Relaxed structures: Pb(001) on TaN(110) (rock salt structure)

The metal film is strained to fit the substrate, and the learned potential PET-MAD placed it. DFT then relaxed the substrate's upper half and the film's two nearest planes, with the rest of the film rigid.

The substrate's slab alone (48 N and 48 Ta atoms), relaxed in r2SCAN+rVV10:
96
Lattice="6.2042 4.387 0 -6.2042 13.1611 0 0 0 29.1475" pbc="T T F"
N 0 2.274 5.5
N 3.102 2.274 5.5
N -3.102 6.661 5.5
N 0 6.661 5.5
N 3.102 6.661 5.5
N -3.102 11.048 5.5
N 0 11.048 5.5
N 0 15.435 5.5
Ta 0 0.008 5.679
Ta 0 4.395 5.679
Ta 3.102 4.395 5.679
Ta -3.102 8.782 5.679
Ta 0 8.782 5.679
Ta 3.102 8.782 5.679
Ta -3.102 13.169 5.679
Ta 0 13.169 5.679
Ta 1.551 2.477 6.866
Ta -1.551 6.864 6.866
Ta 1.551 6.864 6.866
Ta 4.653 6.864 6.866
Ta -4.653 11.251 6.866
Ta -1.551 11.251 6.866
Ta 1.551 11.251 6.866
Ta -1.551 15.638 6.866
N -1.551 4.756 7.075
N 1.551 4.756 7.075
N 4.653 4.756 7.075
N -1.551 9.143 7.075
N 1.551 9.143 7.075
N -4.653 13.53 7.075
N -1.551 13.53 7.075
N 1.551 13.53 7.075
Ta 0 0 8.581
N 0 2.193 8.581
N 3.102 2.194 8.581
Ta 0 4.387 8.581
Ta 3.102 4.387 8.581
N -3.102 6.581 8.581
N 0 6.58 8.581
N 3.102 6.58 8.581
Ta -3.102 8.774 8.581
Ta 0 8.774 8.581
Ta 3.102 8.774 8.581
N -3.102 10.968 8.581
N 0 10.968 8.581
Ta -3.102 13.161 8.581
Ta 0 13.161 8.581
N 0 15.355 8.581
Ta 1.54 2.487 10.022
Ta -1.542 6.873 10.023
Ta 1.537 11.26 10.022
Ta -1.54 15.646 10.022
N -1.562 4.676 10.114
Ta 1.538 6.856 10.052
Ta 4.66 6.85 10.05
N 1.569 9.066 10.117
Ta -4.666 11.241 10.052
Ta -1.541 11.242 10.051
N -4.637 13.453 10.114
N -1.565 13.452 10.115
N 1.55 4.668 10.164
N 4.655 4.665 10.165
N -1.549 9.054 10.164
N 1.551 13.441 10.164
N 0.028 2.353 11.61
N 3.102 2.458 11.603
N -0.03 6.738 11.612
N 3.104 6.683 11.611
N -3.101 6.843 11.603
N -3.1 11.07 11.61
N 0.029 11.123 11.612
N -0.03 15.511 11.614
Ta 0.083 0.163 11.848
Ta -0.079 4.552 11.848
Ta 0.081 8.937 11.848
Ta 3.111 8.973 11.816
Ta -0.078 13.325 11.848
Ta -3.103 13.362 11.815
Ta 3.102 4.558 11.949
Ta -3.099 8.944 11.946
Ta 1.55 2.138 13.095
N 1.521 4.579 13.072
N 4.686 4.582 13.071
Ta -1.548 6.519 13.098
Ta 1.528 6.99 13.064
Ta 4.68 6.988 13.069
N -1.518 8.969 13.068
Ta 1.552 10.917 13.092
Ta -4.674 11.377 13.065
Ta -1.527 11.376 13.066
N 1.521 13.35 13.07
Ta -1.551 15.298 13.095
N -1.543 4.558 13.486
N 1.549 8.953 13.473
N -4.657 13.335 13.481
N -1.546 13.335 13.477

The strained film alone (36 Pb atoms), relaxed in r2SCAN+rVV10:
36
Lattice="6.2042 4.387 0 -6.2042 13.1611 0 0 0 29.1475" pbc="T T F"
Pb -2.673 6.504 15.028
Pb 1.236 12.973 15.231
Pb -1.517 11.59 15.719
Pb 3.344 7.887 15.773
Pb -4.781 11.667 15.83
Pb 0.83 1.749 16.021
Pb 0.328 4.974 15.95
Pb -0.312 8.459 15.967
Pb -1.906 15.212 15.996
Pb 1.26 10.742 17.709
Pb -1.678 6.452 18.182
Pb 0.243 13.889 18.222
Pb 2.355 3.573 18.306
Pb 5.664 4.082 18.277
Pb 1.654 6.949 18.348
Pb -2.393 9.836 18.288
Pb -3.19 13.241 18.264
Pb -1.047 3.076 18.375
Pb 0.973 1.578 20.948
Pb 0.283 4.99 20.948
Pb 3.73 5.478 20.948
Pb -0.406 8.402 20.948
Pb 3.041 8.89 20.948
Pb -4.542 11.327 20.948
Pb -1.095 11.814 20.948
Pb 2.352 12.302 20.948
Pb -1.785 15.227 20.948
Pb -1.095 3.04 23.425
Pb 2.351 3.528 23.425
Pb -1.785 6.452 23.425
Pb 1.662 6.94 23.425
Pb -2.474 9.865 23.425
Pb 0.973 10.352 23.425
Pb -3.163 13.277 23.425
Pb 0.283 13.764 23.425
Pb -0.406 17.176 23.425

The substrate's slab alone (48 N and 48 Ta atoms), relaxed in r2SCAN+rVV10:
96
Lattice="6.2042 4.387 0 -6.2042 13.1611 0 0 0 29.1475" pbc="T T F"
N 0 2.274 5.5
N 3.102 2.274 5.5
N -3.102 6.661 5.5
N 0 6.661 5.5
N 3.102 6.661 5.5
N -3.102 11.048 5.5
N 0 11.048 5.5
N 0 15.435 5.5
Ta 0 0.008 5.679
Ta 0 4.395 5.679
Ta 3.102 4.395 5.679
Ta -3.102 8.782 5.679
Ta 0 8.782 5.679
Ta 3.102 8.782 5.679
Ta -3.102 13.169 5.679
Ta 0 13.169 5.679
Ta 1.551 2.477 6.866
Ta -1.551 6.864 6.866
Ta 1.551 6.864 6.866
Ta 4.653 6.864 6.866
Ta -4.653 11.251 6.866
Ta -1.551 11.251 6.866
Ta 1.551 11.251 6.866
Ta -1.551 15.638 6.866
N -1.551 4.756 7.075
N 1.551 4.756 7.075
N 4.653 4.756 7.075
N -1.551 9.143 7.075
N 1.551 9.143 7.075
N -4.653 13.53 7.075
N -1.551 13.53 7.075
N 1.551 13.53 7.075
Ta 0 0 8.581
N 0 2.193 8.581
N 3.102 2.194 8.581
Ta 0 4.387 8.581
Ta 3.102 4.387 8.581
N -3.102 6.581 8.581
N 0 6.58 8.581
N 3.102 6.58 8.581
Ta -3.102 8.774 8.581
Ta 0 8.774 8.581
Ta 3.102 8.774 8.581
N -3.102 10.968 8.581
N 0 10.968 8.581
Ta -3.102 13.161 8.581
Ta 0 13.161 8.581
N 0 15.355 8.581
Ta 1.548 2.451 10.08
N -1.549 4.661 10.104
N 1.553 4.661 10.104
N 4.655 4.661 10.104
Ta -1.554 6.839 10.08
Ta 1.548 6.839 10.08
Ta 4.651 6.838 10.08
N -1.549 9.048 10.104
N 1.553 9.048 10.104
Ta -4.656 11.226 10.08
Ta -1.554 11.226 10.08
Ta 1.548 11.226 10.08
N -4.651 13.435 10.104
N -1.549 13.435 10.104
N 1.553 13.435 10.104
Ta -1.554 15.613 10.08
N -0.001 2.104 11.581
N -0.001 6.491 11.581
N 3.101 6.491 11.58
N -3.103 10.878 11.581
N -0.001 10.878 11.581
N 3.101 10.878 11.58
N -3.103 15.265 11.58
N -0.001 15.265 11.581
Ta 0.005 4.382 11.812
Ta 3.107 4.382 11.812
Ta -3.097 8.769 11.812
Ta 0.005 8.769 11.812
Ta 3.107 8.769 11.812
Ta -6.199 13.156 11.812
Ta -3.097 13.156 11.812
Ta 0.005 13.156 11.812
Ta 1.552 2.443 12.992
Ta -1.55 6.83 12.992
Ta 1.552 6.83 12.992
Ta 4.654 6.83 12.992
Ta -4.652 11.217 12.992
Ta -1.55 11.217 12.992
Ta 1.552 11.217 12.992
Ta -1.55 15.604 12.992
N -1.548 4.583 13.18
N 1.554 4.583 13.18
N 4.656 4.583 13.18
N -1.548 8.97 13.18
N 1.554 8.97 13.18
N -4.65 13.357 13.18
N -1.548 13.357 13.18
N 1.554 13.357 13.18

The strained film alone (36 Pb atoms), relaxed in r2SCAN+rVV10:
36
Lattice="6.2042 4.387 0 -6.2042 13.1611 0 0 0 29.1475" pbc="T T F"
Pb 0.217 1.175 15.286
Pb -0.472 4.587 15.286
Pb 2.975 5.075 15.286
Pb -1.161 7.999 15.286
Pb 2.285 8.487 15.286
Pb -1.851 11.412 15.286
Pb 1.596 11.899 15.286
Pb -2.54 14.824 15.286
Pb 0.907 15.311 15.286
Pb 1.596 3.125 17.61
Pb 5.043 3.612 17.61
Pb -2.54 6.05 17.61
Pb 0.907 6.537 17.61
Pb 4.354 7.025 17.61
Pb -3.229 9.462 17.61
Pb 0.218 9.949 17.61
Pb -3.918 12.874 17.61
Pb -0.472 13.361 17.61
Pb 0.219 1.178 20.336
Pb -0.47 4.59 20.336
Pb 2.977 5.078 20.336
Pb -1.159 8.002 20.336
Pb 2.287 8.49 20.336
Pb -1.849 11.414 20.336
Pb 1.598 11.902 20.336
Pb -2.538 14.827 20.336
Pb 0.909 15.314 20.336
Pb 1.598 3.128 22.813
Pb 5.045 3.615 22.813
Pb -2.538 6.052 22.813
Pb 0.909 6.54 22.813
Pb 4.355 7.027 22.813
Pb -3.228 9.465 22.813
Pb 0.219 9.952 22.813
Pb -3.917 12.877 22.813
Pb -0.47 13.364 22.813
